Relaxed structures from a DFT study of a Mo vacancy near the interface of h-BN on monolayer MoS2

They can include metastable forms and reference structures, such as a clean host or a free molecule. Learned potentials proposed many of the starting structures, and made any amorphous part.

A periodic cell (B126Mo25N126S52), relaxed in HSE06+D3(BJ):
329
Lattice="11.4384 0 0 0 19.8119 0 0 0 16.3476" pbc="T T T"
S 9.796 0.628 1.535
S 6.708 1.408 1.532
S 3.636 2.197 1.546
S 0.563 2.866 1.541
S 8.921 3.668 1.536
S 5.841 4.482 1.529
S 11.161 5.868 1.536
S 10.144 9.101 1.535
S 7.13 9.87 1.544
S 9.341 12.129 1.549
S 0.128 14.375 1.546
S 8.469 15.159 1.543
S 2.316 16.658 1.55
S 10.68 17.417 1.545
S 7.59 18.183 1.541
S 4.508 18.949 1.545
S 1.441 19.695 1.548
S 2.751 5.282 1.565
S 8.12 6.763 1.55
S 5.009 7.543 1.554
S 1.977 8.366 1.564
S 4.14 10.617 1.56
S 0.986 11.301 1.569
S 6.269 12.89 1.552
S 3.193 13.616 1.56
S 5.386 15.907 1.551
Mo 0.961 4.668 3.035
Mo 8.492 8.617 3.03
Mo 2.391 10.047 3.05
Mo 8.033 0.144 3.072
Mo 4.952 0.916 3.075
Mo 1.889 1.651 3.087
Mo 10.232 2.39 3.072
Mo 7.144 3.185 3.057
Mo 4.081 3.98 3.073
Mo 9.404 5.412 3.106
Mo 6.335 6.252 3.063
Mo 3.267 7.069 3.132
Mo 5.43 9.325 3.096
Mo 10.619 10.852 3.123
Mo 7.585 11.632 3.088
Mo 4.53 12.379 3.104
Mo 1.437 13.1 3.088
Mo 9.795 13.904 3.075
Mo 6.715 14.654 3.087
Mo 3.631 15.396 3.09
Mo 0.559 16.151 3.082
Mo 8.915 16.926 3.078
Mo 5.831 17.685 3.081
Mo 2.756 18.434 3.084
Mo 11.117 19.188 3.08
S 9.791 0.634 4.614
S 6.713 1.419 4.602
S 3.647 2.2 4.612
S 0.551 2.909 4.608
S 8.891 3.64 4.601
S 5.852 4.481 4.596
S 2.73 5.246 4.595
S 11.057 5.889 4.608
S 8.113 6.784 4.581
S 5.062 7.52 4.618
S 2.015 8.253 4.621
S 10.23 9.159 4.6
S 7.183 9.844 4.619
S 4.107 10.586 4.629
S 1.009 11.293 4.606
S 9.33 12.167 4.621
S 6.28 12.892 4.635
S 3.185 13.625 4.631
S 0.119 14.377 4.616
S 8.478 15.163 4.617
S 5.39 15.915 4.621
S 2.31 16.663 4.621
S 10.676 17.418 4.615
S 7.593 18.191 4.612
S 4.513 18.956 4.614
S 1.437 19.695 4.62
N 8.809 0.331 7.919
B 2.548 0.802 7.913
B 0.096 1.275 7.876
N 3.909 1.274 7.93
N 1.458 1.746 7.879
B 9.083 1.746 7.893
B 6.632 2.217 7.912
N 10.445 2.218 7.871
B 4.181 2.689 7.9
N 7.993 2.689 7.893
B 1.73 3.163 7.888
N 5.543 3.161 7.892
N 3.092 3.634 7.888
B 10.718 3.635 7.891
N 0.641 4.106 7.903
B 8.267 4.105 7.892
B 5.815 4.577 7.879
N 9.629 4.577 7.907
B 3.363 5.05 7.897
N 7.178 5.049 7.885
B 0.913 5.522 7.938
N 4.726 5.521 7.881
N 2.275 5.993 7.933
B 9.902 5.993 7.943
B 7.452 6.464 7.907
B 4.998 6.936 7.893
N 8.812 6.935 7.947
B 2.546 7.409 7.943
N 6.361 7.407 7.896
N 3.909 7.879 7.913
B 6.634 8.822 7.902
B 4.18 9.294 7.904
N 7.995 9.293 7.928
N 5.543 9.765 7.883
N 3.091 10.237 7.922
B 8.267 10.708 7.915
B 5.815 11.181 7.882
N 9.628 11.18 7.931
B 3.363 11.652 7.903
N 7.178 11.652 7.886
B 0.912 12.122 7.921
N 4.726 12.125 7.883
N 2.274 12.596 7.905
B 9.9 12.595 7.909
B 7.449 13.068 7.9
N 11.262 13.067 7.902
B 4.998 13.54 7.909
N 8.811 13.54 7.9
B 2.548 14.011 7.906
N 6.36 14.013 7.918
B 0.096 14.482 7.892
N 3.91 14.484 7.925
N 1.458 14.955 7.899
B 9.082 14.956 7.911
N 10.444 15.427 7.894
N 7.993 15.899 7.947
B 1.731 16.37 7.916
B 10.717 16.842 7.901
N 0.641 17.313 7.902
N 9.627 17.785 7.921
B 0.914 18.728 7.903
N 2.276 19.199 7.929
B 9.899 19.2 7.907
N 11.262 19.671 7.883
B 4.998 0.331 7.965
N 6.359 0.802 7.956
N 11.263 6.464 7.976
B 0.096 7.879 7.99
N 1.457 8.351 7.985
B 9.085 8.35 7.958
N 10.445 8.822 7.993
B 1.729 9.765 7.958
B 10.717 10.236 7.963
N 0.64 10.708 7.96
B 6.632 15.428 7.954
B 4.182 15.898 7.96
N 5.543 16.37 7.988
N 3.093 16.841 7.957
B 8.265 17.314 7.955
B 5.815 17.785 7.998
B 3.365 18.256 7.965
N 7.176 18.257 7.988
N 4.726 18.728 7.996
B 7.448 19.671 7.959
N 9.085 1.751 11.249
N 6.634 2.223 11.249
B 10.447 2.223 11.249
N 4.183 2.694 11.249
B 7.996 2.694 11.248
N 1.732 3.166 11.25
B 5.545 3.166 11.249
B 3.094 3.638 11.249
N 10.719 3.637 11.249
B 0.642 4.109 11.249
N 8.268 4.109 11.248
N 5.817 4.581 11.249
B 9.63 4.581 11.249
N 3.366 5.052 11.25
B 7.179 5.053 11.249
N 0.915 5.524 11.25
B 4.727 5.524 11.25
N 9.902 5.996 11.25
N 5 0.336 11.251
B 8.813 0.336 11.25
N 2.549 0.807 11.251
B 6.362 0.807 11.25
N 0.098 1.279 11.25
B 3.911 1.279 11.25
B 1.459 1.751 11.25
B 2.276 5.996 11.251
N 7.451 6.468 11.25
B 11.264 6.468 11.251
N 5 6.939 11.251
B 8.813 6.939 11.251
N 2.549 7.411 11.252
B 6.361 7.411 11.252
N 0.098 7.883 11.252
B 3.91 7.883 11.253
B 1.459 8.354 11.253
N 9.085 8.354 11.252
N 6.634 8.826 11.254
B 10.447 8.826 11.253
N 4.183 9.298 11.255
B 7.996 9.298 11.254
N 1.732 9.77 11.255
B 5.544 9.769 11.256
B 3.093 10.241 11.256
N 10.719 10.242 11.255
B 0.642 10.713 11.256
N 8.268 10.713 11.256
N 5.817 11.185 11.258
B 9.63 11.185 11.256
N 3.366 11.657 11.258
B 7.179 11.656 11.257
N 0.915 12.129 11.257
B 4.727 12.128 11.259
B 2.276 12.6 11.258
N 9.902 12.6 11.257
N 7.451 13.072 11.258
B 11.264 13.072 11.257
N 5 13.543 11.259
B 8.813 13.543 11.257
N 2.549 14.015 11.259
B 6.362 14.015 11.258
N 0.098 14.487 11.257
B 3.911 14.487 11.259
B 1.459 14.959 11.258
N 9.085 14.958 11.257
N 6.634 15.43 11.257
B 10.447 15.43 11.256
N 4.183 15.902 11.258
B 7.996 15.902 11.256
N 1.732 16.374 11.257
B 5.545 16.374 11.257
B 3.093 16.845 11.256
N 10.719 16.845 11.255
B 0.642 17.317 11.255
N 8.268 17.317 11.254
N 5.817 17.789 11.254
B 9.63 17.789 11.254
N 3.366 18.261 11.254
B 7.179 18.261 11.253
N 0.915 18.732 11.253
B 4.728 18.732 11.253
B 2.276 19.204 11.253
N 9.902 19.204 11.252
N 7.451 19.676 11.251
B 11.264 19.676 11.252
B 5.002 0.338 14.535
N 6.363 0.81 14.539
N 11.267 6.472 14.522
B 0.1 7.887 14.513
N 1.461 8.359 14.524
B 9.089 8.358 14.546
N 10.45 8.83 14.51
B 10.721 10.243 14.544
N 5.547 16.378 14.528
B 5.819 17.793 14.511
B 3.369 18.264 14.544
N 7.18 18.265 14.516
N 4.73 18.735 14.51
B 7.452 19.679 14.54
N 8.813 0.339 14.579
B 2.552 0.81 14.589
B 0.1 1.283 14.624
N 3.913 1.281 14.569
N 1.462 1.754 14.621
B 9.087 1.754 14.603
B 6.636 2.225 14.581
N 10.449 2.226 14.626
B 4.185 2.697 14.597
N 7.997 2.697 14.6
B 1.734 3.17 14.612
N 5.546 3.169 14.601
N 3.096 3.641 14.611
B 10.722 3.643 14.605
N 0.645 4.114 14.598
B 8.271 4.113 14.6
B 5.819 4.585 14.615
N 9.633 4.585 14.584
B 3.367 5.058 14.601
N 7.182 5.056 14.608
B 0.917 5.53 14.562
N 4.73 5.529 14.615
N 2.278 6.001 14.567
B 9.906 6.001 14.551
B 7.455 6.472 14.592
B 5.002 6.944 14.609
N 8.816 6.943 14.55
B 2.55 7.416 14.561
N 6.365 7.415 14.61
N 3.912 7.887 14.591
B 6.638 8.83 14.61
B 4.184 9.301 14.609
N 7.999 9.301 14.585
B 1.733 9.772 14.557
N 5.547 9.773 14.632
N 3.095 10.245 14.599
N 0.644 10.716 14.553
B 8.272 10.716 14.598
B 5.82 11.188 14.636
N 9.632 11.188 14.577
B 3.367 11.66 14.62
N 7.182 11.66 14.632
B 0.916 12.13 14.595
N 4.73 12.133 14.639
N 2.278 12.603 14.617
B 9.904 12.602 14.604
B 7.453 13.076 14.618
N 11.266 13.075 14.612
B 5.003 13.548 14.614
N 8.815 13.548 14.616
B 2.552 14.019 14.614
N 6.364 14.02 14.603
B 0.1 14.49 14.623
N 3.914 14.492 14.598
N 1.463 14.962 14.618
B 9.087 14.963 14.604
B 6.636 15.435 14.563
N 10.449 15.435 14.62
B 4.186 15.906 14.558
N 7.998 15.907 14.567
B 1.735 16.378 14.598
N 3.097 16.849 14.558
B 10.721 16.85 14.609
N 0.645 17.321 14.609
B 8.269 17.322 14.553
N 9.631 17.793 14.586
B 0.918 18.736 14.603
N 2.28 19.207 14.577
B 9.903 19.208 14.595
N 11.266 19.679 14.62

A periodic cell (B126Mo25N126S52), relaxed in HSE06+D3(BJ):
329
Lattice="11.4384 0 0 0 19.8119 0 0 0 16.3476" pbc="T T T"
S 9.753 0.643 1.54
S 6.677 1.42 1.544
S 3.609 2.177 1.546
S 0.53 2.873 1.545
S 2.734 5.213 1.545
S 11.089 5.847 1.55
S 4.949 7.522 1.53
S 4.022 10.605 1.524
S 0.929 11.376 1.542
S 9.262 12.177 1.544
S 6.208 12.898 1.536
S 0.053 14.413 1.543
S 8.407 15.18 1.542
S 5.336 15.924 1.543
S 2.262 16.672 1.543
S 10.623 17.434 1.545
S 7.544 18.2 1.543
S 4.469 18.955 1.546
S 1.395 19.692 1.542
S 8.876 3.669 1.551
S 5.823 4.481 1.554
S 8.063 6.78 1.562
S 10.11 9.181 1.554
S 7.06 9.851 1.563
S 3.139 13.645 1.55
S 1.471 8.182 2.065
Mo 7.994 0.152 3.081
Mo 4.92 0.913 3.081
Mo 1.855 1.636 3.081
Mo 10.2 2.396 3.081
Mo 7.118 3.187 3.081
Mo 4.052 3.953 3.081
Mo 0.948 4.65 3.081
Mo 9.362 5.436 3.081
Mo 6.283 6.269 3.081
Mo 3.27 6.937 3.081
Mo 8.432 8.613 3.081
Mo 5.294 9.314 3.08
Mo 2.297 10.203 3.08
Mo 10.565 10.896 3.08
Mo 7.509 11.647 3.08
Mo 4.468 12.378 3.08
Mo 1.368 13.146 3.08
Mo 9.724 13.933 3.08
Mo 6.651 14.662 3.08
Mo 3.582 15.415 3.081
Mo 0.503 16.173 3.081
Mo 8.858 16.941 3.081
Mo 5.787 17.692 3.081
Mo 2.71 18.438 3.081
Mo 11.072 19.198 3.081
S 1.47 8.182 4.094
S 9.753 0.642 4.622
S 6.677 1.42 4.618
S 3.609 2.177 4.617
S 0.53 2.873 4.617
S 8.876 3.669 4.611
S 5.823 4.481 4.609
S 2.733 5.214 4.617
S 11.088 5.847 4.612
S 8.062 6.78 4.6
S 4.949 7.522 4.631
S 10.11 9.182 4.608
S 7.059 9.852 4.598
S 4.021 10.605 4.636
S 0.929 11.376 4.618
S 9.262 12.177 4.616
S 6.208 12.898 4.625
S 3.139 13.645 4.611
S 0.053 14.412 4.618
S 8.407 15.18 4.619
S 5.336 15.923 4.618
S 2.262 16.672 4.618
S 10.623 17.434 4.617
S 7.544 18.2 4.619
S 4.469 18.955 4.616
S 1.395 19.691 4.62
N 8.826 0.329 7.933
B 2.565 0.8 7.918
B 0.113 1.273 7.884
N 3.926 1.272 7.937
N 1.475 1.744 7.887
B 9.1 1.744 7.906
B 6.649 2.215 7.924
N 10.462 2.216 7.882
B 4.198 2.687 7.909
N 8.01 2.687 7.905
B 1.747 3.16 7.893
N 5.56 3.159 7.902
N 3.109 3.631 7.895
B 10.734 3.632 7.898
N 0.658 4.104 7.904
B 8.284 4.103 7.901
B 5.833 4.574 7.885
N 9.646 4.575 7.915
B 3.38 5.047 7.897
N 7.195 5.047 7.891
B 0.929 5.519 7.927
N 4.743 5.519 7.882
N 2.291 5.991 7.918
B 9.918 5.99 7.939
B 7.469 6.462 7.906
B 5.016 6.934 7.889
N 8.829 6.933 7.942
B 2.564 7.405 7.909
N 6.378 7.405 7.893
B 0.111 7.876 7.949
N 3.925 7.878 7.897
N 1.474 8.349 7.902
B 9.101 8.348 7.946
B 6.651 8.82 7.895
B 4.198 9.293 7.894
N 8.012 9.291 7.918
B 1.746 9.765 7.918
N 5.559 9.764 7.879
N 3.108 10.236 7.903
B 10.733 10.234 7.945
N 0.657 10.707 7.938
B 8.284 10.706 7.906
B 5.833 11.18 7.879
N 9.645 11.178 7.924
B 3.381 11.652 7.894
N 7.194 11.651 7.882
B 0.929 12.122 7.911
N 4.743 12.123 7.881
N 2.291 12.594 7.896
B 9.917 12.593 7.905
B 7.466 13.067 7.898
N 11.279 13.065 7.899
B 5.016 13.539 7.904
N 8.828 13.538 7.901
B 2.565 14.01 7.899
N 6.377 14.011 7.916
B 0.113 14.481 7.89
N 3.927 14.482 7.918
N 1.475 14.953 7.893
B 9.1 14.954 7.915
N 10.461 15.425 7.897
B 1.748 16.368 7.911
N 3.11 16.84 7.95
B 10.734 16.84 7.905
N 0.658 17.311 7.901
N 9.644 17.784 7.931
B 0.931 18.726 7.905
N 2.293 19.197 7.929
B 9.916 19.198 7.917
N 11.279 19.669 7.891
B 5.015 0.329 7.972
N 6.376 0.8 7.968
N 11.28 6.462 7.96
N 10.463 8.82 7.972
B 6.649 15.426 7.955
B 4.199 15.897 7.953
N 8.011 15.898 7.953
N 5.56 16.369 7.986
B 8.282 17.312 7.963
B 5.832 17.783 8.001
B 3.382 18.254 7.962
N 7.193 18.255 7.997
N 4.743 18.726 7.997
B 7.465 19.669 7.97
N 5.014 0.338 11.255
B 8.827 0.338 11.255
N 2.563 0.81 11.255
B 6.376 0.81 11.255
N 0.112 1.282 11.255
B 3.925 1.282 11.255
B 1.474 1.753 11.255
N 9.099 1.754 11.255
N 6.648 2.225 11.255
B 10.461 2.225 11.255
N 4.197 2.697 11.255
B 8.01 2.697 11.255
N 1.746 3.168 11.255
B 5.559 3.169 11.255
B 3.108 3.64 11.255
N 10.733 3.64 11.255
B 0.656 4.112 11.255
N 8.282 4.112 11.255
N 5.831 4.584 11.255
B 9.644 4.584 11.255
N 3.38 5.055 11.255
B 7.193 5.055 11.255
N 0.929 5.527 11.255
B 4.742 5.527 11.255
B 2.29 5.998 11.255
N 9.916 5.999 11.255
N 7.465 6.471 11.254
B 11.278 6.47 11.255
N 5.014 6.942 11.254
B 8.827 6.942 11.254
N 2.563 7.414 11.254
B 6.376 7.414 11.254
N 0.112 7.886 11.254
B 3.925 7.885 11.254
B 1.473 8.357 11.254
N 9.099 8.357 11.254
N 6.648 8.829 11.254
B 10.461 8.829 11.254
N 4.197 9.301 11.254
B 8.01 9.301 11.254
N 1.746 9.772 11.254
B 5.559 9.772 11.254
B 3.108 10.244 11.254
N 10.733 10.244 11.254
B 0.656 10.716 11.254
N 8.282 10.716 11.254
N 5.831 11.188 11.254
B 9.644 11.188 11.254
N 3.38 11.659 11.254
B 7.193 11.659 11.254
N 0.929 12.131 11.254
B 4.742 12.131 11.254
B 2.291 12.603 11.254
N 9.916 12.603 11.254
N 7.465 13.074 11.254
B 11.278 13.075 11.254
N 5.014 13.546 11.254
B 8.827 13.546 11.254
N 2.563 14.018 11.254
B 6.376 14.018 11.254
N 0.112 14.49 11.254
B 3.925 14.49 11.254
B 1.473 14.961 11.254
N 9.099 14.961 11.254
N 6.648 15.433 11.254
B 10.461 15.433 11.254
N 4.197 15.905 11.254
B 8.01 15.905 11.254
N 1.746 16.376 11.254
B 5.559 16.376 11.255
B 3.108 16.848 11.255
N 10.733 16.848 11.254
B 0.656 17.32 11.255
N 8.282 17.32 11.255
N 5.831 17.791 11.255
B 9.644 17.792 11.255
N 3.38 18.263 11.255
B 7.193 18.263 11.255
N 0.929 18.735 11.255
B 4.742 18.735 11.255
B 2.29 19.207 11.255
N 9.916 19.207 11.255
N 7.465 19.679 11.255
B 11.278 19.678 11.255
B 5.014 0.329 14.538
N 6.375 0.801 14.542
N 11.279 6.463 14.55
N 10.462 8.82 14.537
N 5.56 16.369 14.523
B 8.282 17.313 14.546
B 5.832 17.784 14.509
B 3.381 18.255 14.548
N 7.193 18.255 14.512
N 4.742 18.726 14.512
B 7.465 19.67 14.54
N 8.826 0.329 14.577
B 2.564 0.801 14.592
B 0.112 1.273 14.626
N 3.925 1.272 14.573
N 1.474 1.744 14.623
B 9.099 1.744 14.604
B 6.648 2.215 14.587
N 10.461 2.216 14.628
B 4.197 2.687 14.602
N 8.009 2.687 14.605
B 1.746 3.16 14.617
N 5.559 3.159 14.608
N 3.108 3.631 14.616
B 10.734 3.632 14.612
N 0.657 4.104 14.606
B 8.283 4.103 14.609
B 5.832 4.574 14.625
N 9.645 4.575 14.595
B 3.38 5.047 14.613
N 7.194 5.047 14.618
B 0.928 5.519 14.583
N 4.742 5.519 14.628
N 2.291 5.991 14.592
B 9.918 5.99 14.57
B 7.468 6.462 14.604
B 5.015 6.934 14.62
N 8.829 6.934 14.567
B 2.563 7.405 14.601
N 6.377 7.406 14.616
B 0.11 7.876 14.56
N 3.924 7.878 14.612
N 1.473 8.349 14.608
B 9.101 8.348 14.563
B 6.65 8.821 14.613
B 4.197 9.293 14.614
N 8.011 9.292 14.59
B 1.745 9.765 14.591
N 5.559 9.764 14.628
N 3.107 10.236 14.605
B 10.732 10.234 14.563
N 0.656 10.707 14.57
B 8.283 10.707 14.602
B 5.832 11.18 14.629
N 9.644 11.179 14.583
B 3.38 11.652 14.613
N 7.194 11.651 14.626
B 0.928 12.122 14.597
N 4.742 12.124 14.627
N 2.29 12.594 14.611
B 9.916 12.594 14.602
B 7.466 13.067 14.61
N 11.278 13.066 14.608
B 5.015 13.539 14.604
N 8.827 13.539 14.606
B 2.564 14.01 14.609
N 6.377 14.011 14.592
B 0.112 14.481 14.618
N 3.926 14.482 14.591
N 1.475 14.953 14.615
B 9.099 14.954 14.594
B 6.649 15.426 14.554
N 10.461 15.425 14.611
B 4.199 15.897 14.555
N 8.01 15.898 14.556
B 1.747 16.369 14.598
N 3.109 16.84 14.559
B 10.733 16.841 14.604
N 0.657 17.311 14.608
N 9.643 17.784 14.579
B 0.93 18.727 14.605
N 2.292 19.197 14.581
B 9.916 19.198 14.592
N 11.278 19.669 14.619

A periodic cell (B126Mo25N126S52, charge -1, net moment 1 μB), relaxed in HSE06+D3(BJ):
329
Lattice="11.4384 0 0 0 19.8119 0 0 0 16.3476" pbc="T T T"
S 9.786 0.66 1.54
S 6.702 1.448 1.545
S 3.637 2.243 1.55
S 0.552 2.911 1.549
S 8.896 3.679 1.549
S 5.845 4.529 1.549
S 11.093 5.858 1.522
S 5.044 7.575 1.547
S 2 8.343 1.547
S 10.189 9.162 1.545
S 7.157 9.9 1.542
S 4.115 10.642 1.548
S 9.347 12.179 1.546
S 6.277 12.928 1.537
S 3.193 13.662 1.543
S 0.12 14.417 1.545
S 8.471 15.195 1.542
S 5.385 15.949 1.545
S 2.309 16.697 1.544
S 10.673 17.451 1.545
S 7.586 18.221 1.544
S 4.505 18.991 1.546
S 1.433 19.728 1.544
S 2.724 5.31 1.571
S 8.137 6.813 1.572
S 1.004 11.354 1.554
Mo 8.026 0.176 3.08
Mo 4.945 0.954 3.08
Mo 1.884 1.682 3.08
Mo 10.223 2.414 3.08
Mo 7.136 3.218 3.08
Mo 4.077 4.027 3.08
Mo 0.951 4.693 3.079
Mo 9.405 5.434 3.079
Mo 6.344 6.298 3.079
Mo 3.26 7.136 3.079
Mo 8.517 8.68 3.079
Mo 5.432 9.367 3.079
Mo 2.366 10.104 3.079
Mo 10.655 10.894 3.079
Mo 7.588 11.671 3.079
Mo 4.534 12.42 3.079
Mo 1.44 13.146 3.079
Mo 9.792 13.942 3.079
Mo 6.713 14.692 3.079
Mo 3.629 15.436 3.079
Mo 0.556 16.189 3.079
Mo 8.909 16.96 3.079
Mo 5.826 17.722 3.08
Mo 2.751 18.469 3.08
Mo 11.111 19.22 3.08
S 9.786 0.66 4.62
S 6.702 1.448 4.614
S 3.637 2.243 4.61
S 0.552 2.912 4.611
S 8.895 3.679 4.611
S 5.845 4.53 4.611
S 2.724 5.31 4.588
S 11.093 5.86 4.635
S 8.137 6.813 4.587
S 5.044 7.576 4.611
S 2.001 8.344 4.612
S 10.188 9.164 4.615
S 7.157 9.901 4.616
S 4.115 10.642 4.61
S 1.004 11.354 4.605
S 9.346 12.179 4.612
S 6.277 12.928 4.62
S 3.193 13.661 4.615
S 0.121 14.416 4.614
S 8.471 15.195 4.617
S 5.385 15.948 4.614
S 2.309 16.697 4.615
S 10.673 17.451 4.614
S 7.586 18.221 4.615
S 4.505 18.99 4.614
S 1.434 19.727 4.616
N 8.81 0.322 7.927
B 2.548 0.793 7.914
B 0.096 1.266 7.88
N 3.909 1.264 7.932
N 1.458 1.736 7.885
B 9.083 1.737 7.9
B 6.632 2.208 7.916
N 10.445 2.209 7.881
B 4.181 2.681 7.902
N 7.994 2.68 7.902
B 1.73 3.154 7.894
N 5.543 3.151 7.897
N 3.092 3.624 7.895
B 10.718 3.626 7.901
N 0.642 4.097 7.914
B 8.268 4.097 7.901
B 5.816 4.568 7.883
N 9.629 4.568 7.923
B 3.363 5.042 7.902
N 7.178 5.039 7.895
B 0.913 5.513 7.947
N 4.726 5.512 7.889
N 2.275 5.984 7.944
B 7.452 6.455 7.911
B 4.999 6.928 7.895
B 2.546 7.4 7.947
N 6.362 7.398 7.9
N 3.909 7.87 7.92
B 6.635 8.813 7.898
B 4.181 9.284 7.901
N 7.996 9.284 7.927
N 5.544 9.756 7.881
N 3.091 10.228 7.918
B 8.268 10.698 7.91
B 5.816 11.171 7.877
N 9.629 11.171 7.931
B 3.364 11.642 7.895
N 7.178 11.643 7.884
B 0.913 12.112 7.911
N 4.726 12.116 7.881
N 2.275 12.586 7.898
B 9.901 12.585 7.902
B 7.45 13.058 7.897
N 11.262 13.057 7.896
B 4.999 13.53 7.905
N 8.811 13.531 7.899
B 2.548 14.001 7.899
N 6.361 14.003 7.92
B 0.096 14.472 7.885
N 3.91 14.474 7.924
N 1.459 14.945 7.895
B 9.083 14.946 7.909
N 10.445 15.417 7.893
B 1.732 16.36 7.913
B 10.717 16.832 7.901
N 0.642 17.303 7.902
N 9.627 17.776 7.926
B 0.914 18.718 7.903
N 2.276 19.189 7.93
B 9.9 19.191 7.911
N 11.262 19.662 7.888
B 4.998 0.321 7.966
N 6.359 0.793 7.962
B 9.903 5.984 7.955
N 11.263 6.455 7.992
N 8.813 6.926 7.957
B 0.097 7.87 7.997
N 1.458 8.342 7.993
B 9.086 8.341 7.96
N 10.446 8.812 8.002
B 1.73 9.755 7.953
B 10.718 10.226 7.96
N 0.64 10.699 7.955
B 6.633 15.418 7.956
B 4.182 15.889 7.958
N 7.994 15.89 7.951
N 5.544 16.361 7.991
N 3.093 16.832 7.957
B 8.265 17.304 7.958
B 5.815 17.775 8
B 3.365 18.246 7.964
N 7.176 18.247 7.994
N 4.726 18.718 7.998
B 7.448 19.662 7.963
N 5 0.326 11.255
B 8.813 0.327 11.255
N 2.549 0.798 11.255
B 6.362 0.798 11.255
N 0.098 1.27 11.255
B 3.911 1.27 11.255
B 1.46 1.742 11.255
N 9.085 1.741 11.255
N 6.634 2.213 11.255
B 10.447 2.214 11.255
N 4.183 2.685 11.254
B 7.996 2.685 11.254
N 1.732 3.156 11.255
B 5.545 3.157 11.254
B 3.094 3.628 11.254
N 10.719 3.628 11.254
B 0.642 4.1 11.254
N 8.268 4.1 11.254
N 5.817 4.571 11.254
B 9.63 4.572 11.254
N 3.366 5.043 11.254
B 7.178 5.043 11.254
N 0.915 5.515 11.254
B 4.727 5.515 11.254
B 2.276 5.987 11.254
N 9.902 5.986 11.254
N 7.451 6.458 11.253
B 11.264 6.458 11.254
N 5 6.93 11.253
B 8.813 6.93 11.253
N 2.549 7.401 11.253
B 6.361 7.402 11.253
N 0.098 7.873 11.253
B 3.91 7.873 11.253
B 1.459 8.345 11.253
N 9.085 8.345 11.253
N 6.634 8.817 11.252
B 10.447 8.816 11.253
N 4.183 9.289 11.252
B 7.996 9.288 11.252
N 1.732 9.76 11.253
B 5.544 9.76 11.252
B 3.093 10.232 11.252
N 10.719 10.232 11.252
B 0.642 10.703 11.252
N 8.268 10.704 11.252
N 5.817 11.175 11.252
B 9.63 11.175 11.252
N 3.366 11.647 11.252
B 7.179 11.647 11.252
N 0.915 12.119 11.252
B 4.728 12.118 11.252
B 2.276 12.59 11.252
N 9.902 12.591 11.252
N 7.451 13.062 11.252
B 11.264 13.062 11.253
N 5 13.534 11.253
B 8.813 13.533 11.253
N 2.549 14.006 11.253
B 6.362 14.005 11.253
N 0.098 14.478 11.253
B 3.911 14.477 11.253
B 1.46 14.949 11.253
N 9.085 14.949 11.253
N 6.634 15.421 11.253
B 10.447 15.421 11.253
N 4.183 15.893 11.253
B 7.996 15.892 11.254
N 1.732 16.364 11.254
B 5.545 16.364 11.254
B 3.094 16.836 11.254
N 10.719 16.836 11.254
B 0.642 17.308 11.254
N 8.268 17.308 11.254
N 5.817 17.779 11.254
B 9.63 17.779 11.254
N 3.366 18.251 11.254
B 7.179 18.251 11.254
N 0.915 18.723 11.254
B 4.728 18.723 11.254
B 2.277 19.195 11.255
N 9.902 19.195 11.255
N 7.451 19.666 11.255
B 11.264 19.666 11.255
B 4.997 0.322 14.542
N 6.359 0.794 14.547
N 11.263 6.456 14.515
N 8.812 6.927 14.549
B 0.096 7.871 14.509
N 1.457 8.343 14.513
B 9.086 8.342 14.545
N 10.445 8.813 14.504
B 10.717 10.227 14.546
B 4.182 15.889 14.548
N 5.543 16.362 14.515
B 8.265 17.305 14.55
B 5.815 17.776 14.507
B 3.365 18.247 14.544
N 7.176 18.248 14.514
N 4.726 18.719 14.51
B 7.448 19.663 14.545
N 8.809 0.323 14.582
B 2.547 0.794 14.595
B 0.096 1.267 14.629
N 3.909 1.265 14.576
N 1.458 1.738 14.624
B 9.082 1.738 14.609
B 6.631 2.209 14.592
N 10.445 2.21 14.628
B 4.18 2.682 14.606
N 7.993 2.681 14.606
B 1.73 3.155 14.615
N 5.542 3.152 14.611
N 3.091 3.626 14.613
B 10.718 3.627 14.607
N 0.641 4.098 14.594
B 8.267 4.098 14.607
B 5.815 4.569 14.624
N 9.629 4.569 14.584
B 3.363 5.043 14.605
N 7.178 5.04 14.613
B 0.912 5.514 14.56
N 4.726 5.513 14.619
N 2.274 5.985 14.563
B 9.902 5.985 14.552
B 7.452 6.456 14.595
B 4.998 6.929 14.611
B 2.546 7.401 14.559
N 6.361 7.399 14.606
N 3.909 7.871 14.586
B 6.634 8.814 14.607
B 4.18 9.285 14.604
N 7.995 9.285 14.578
B 1.729 9.756 14.552
N 5.543 9.757 14.624
N 3.091 10.229 14.586
N 0.64 10.7 14.55
B 8.268 10.699 14.595
B 5.816 11.172 14.628
N 9.628 11.172 14.574
B 3.363 11.643 14.61
N 7.178 11.644 14.621
B 0.912 12.113 14.595
N 4.726 12.117 14.624
N 2.274 12.587 14.607
B 9.9 12.586 14.603
B 7.449 13.059 14.608
N 11.262 13.058 14.61
B 4.998 13.531 14.6
N 8.811 13.532 14.606
B 2.547 14.002 14.606
N 6.36 14.004 14.585
B 0.096 14.473 14.621
N 3.91 14.475 14.582
N 1.458 14.946 14.611
B 9.082 14.947 14.597
B 6.632 15.419 14.55
N 10.444 15.418 14.613
N 7.993 15.891 14.555
B 1.731 16.361 14.594
N 3.093 16.833 14.55
B 10.717 16.833 14.607
N 0.641 17.304 14.606
N 9.627 17.777 14.583
B 0.913 18.719 14.606
N 2.275 19.19 14.579
B 9.899 19.192 14.598
N 11.261 19.663 14.621
